Relaxed surfaces of Co2ZnGe (Fm-3m)

Miller indices refer to the conventional cell with roughly a = 5.7 Å. A slab's termination, or an adsorbate's site, needn't be the most stable one. Unless it was free, the lattice is the bulk crystal's, which may come from another functional.

A (110) slab (8 Co, 4 Ge and 4 Zn atoms), relaxed in RPBE:
16
Lattice="4.1245 0 0 0 5.7298 0 0 0 20.2067" pbc="T T F"
Zn 0 2.865 6.699
Ge 0 0 6.949
Co 2.062 1.403 7.118
Co 2.062 4.327 7.118
Zn 2.062 0 9.117
Co 0 1.435 9.073
Ge 2.062 2.865 9.058
Co 0 4.295 9.073
Ge 0 0 11.148
Co 2.062 1.43 11.134
Zn 0 2.865 11.089
Co 2.062 4.3 11.134
Co 0 1.462 13.089
Co 0 4.268 13.089
Ge 2.062 2.865 13.258
Zn 2.062 0 13.508

A (110) slab with C added as an adsorbate (1 C, 16 Co, 8 Ge and 8 Zn atoms, net moment 0.9 μB), relaxed in RPBE with the first 16 atoms held:
33
Lattice="4.1245 5.7298 0 -4.1245 5.7298 0 0 0 20.2067" pbc="T T F"
Zn 0 2.865 5.449
Zn 0 8.595 5.449
Ge 0 0 5.699
Ge 0 5.73 5.699
Co -2.062 4.327 5.868
Co 2.062 4.327 5.868
Co -2.062 7.133 5.868
Co 2.062 7.133 5.868
Co 0 1.435 7.823
Ge -2.062 2.865 7.808
Ge 2.062 2.865 7.808
Co 0 4.295 7.823
Co 0 7.165 7.823
Co 0 10.024 7.823
Zn -2.062 5.73 7.867
Zn 2.062 5.73 7.867
Ge 0 0.001 9.804
Zn 0 2.863 9.823
Zn 0 8.595 9.828
Co -2.081 4.317 9.924
Co 2.082 4.317 9.924
Ge 0 5.729 9.915
Co -2.077 7.145 9.923
Co 2.077 7.145 9.924
Co 0 4.197 11.82
Co 0 7.272 11.842
Co 0.001 1.354 11.882
Co 0 10.109 11.881
Ge -2.057 2.87 12.007
Ge 2.057 2.87 12.007
Zn -1.905 5.729 12.345
Zn 1.906 5.729 12.342
C 0 0 12.961

A (110) slab with CH3 added as an adsorbate (1 C, 16 Co, 8 Ge, 3 H and 8 Zn atoms, net moment 0.1 μB), relaxed in RPBE with the first 16 atoms held:
36
Lattice="4.1245 5.7298 0 -4.1245 5.7298 0 0 0 20.2067" pbc="T T F"
Zn 0 2.865 5.449
Zn 0 8.595 5.449
Ge 0 0 5.699
Ge 0 5.73 5.699
Co -2.062 4.327 5.868
Co 2.062 4.327 5.868
Co -2.062 7.133 5.868
Co 2.062 7.133 5.868
Co 0 1.435 7.823
Ge -2.062 2.865 7.808
Ge 2.062 2.865 7.808
Co 0 4.295 7.823
Co 0 7.165 7.823
Co 0 10.024 7.823
Zn -2.062 5.73 7.867
Zn 2.062 5.73 7.867
Zn -0.003 2.812 9.847
Co -2.058 4.293 9.88
Co 2.053 4.307 9.889
Ge -4.122 5.732 9.881
Ge -0.003 5.728 9.892
Co -2.05 7.167 9.881
Co 2.044 7.154 9.886
Zn -0.003 8.646 9.854
Co 0.031 4.179 11.79
Co 0.037 7.281 11.811
Co 0.055 1.336 11.921
Co 0.053 10.126 11.927
Ge -2.028 2.866 12.002
Ge -2.037 8.596 12.002
Zn -1.891 5.731 12.126
Zn 1.97 5.727 12.166
C 3.74 5.729 13.668
H 0.173 0.893 14.019
H 0.185 10.579 14.032
H 2.795 5.726 14.243

A (110) slab with CH3 added as an adsorbate (1 C, 16 Co, 8 Ge, 3 H and 8 Zn atoms, net moment 0.2 μB), relaxed in RPBE with the first 16 atoms held:
36
Lattice="4.1245 5.7298 0 -4.1245 5.7298 0 0 0 20.2067" pbc="T T F"
Zn 0 2.865 5.449
Zn 0 8.595 5.449
Ge 0 0 5.699
Ge 0 5.73 5.699
Co -2.062 4.327 5.868
Co 2.062 4.327 5.868
Co -2.062 7.133 5.868
Co 2.062 7.133 5.868
Co 0 1.435 7.823
Ge -2.062 2.865 7.808
Ge 2.062 2.865 7.808
Co 0 4.295 7.823
Co 0 7.165 7.823
Co 0 10.024 7.823
Zn -2.062 5.73 7.867
Zn 2.062 5.73 7.867
Zn 0.001 8.594 9.824
Ge 0.001 0.009 9.923
Zn 0.001 2.837 9.872
Co -2.062 4.301 9.876
Co 2.064 4.301 9.876
Ge 0.001 5.724 9.877
Co -2.074 7.16 9.883
Co 2.075 7.16 9.883
Co 0.002 4.281 11.808
Co 0.002 7.196 11.806
Co 0.002 9.983 11.812
Co 0.002 1.428 12.018
Ge -2.064 2.87 11.982
Ge -2.056 8.599 11.982
Zn -2.031 5.728 12.193
Zn 2.036 5.727 12.195
C -0.015 1.145 14.063
H 0.047 2.165 14.462
H -3.294 6.294 14.455
H 3.197 6.405 14.454
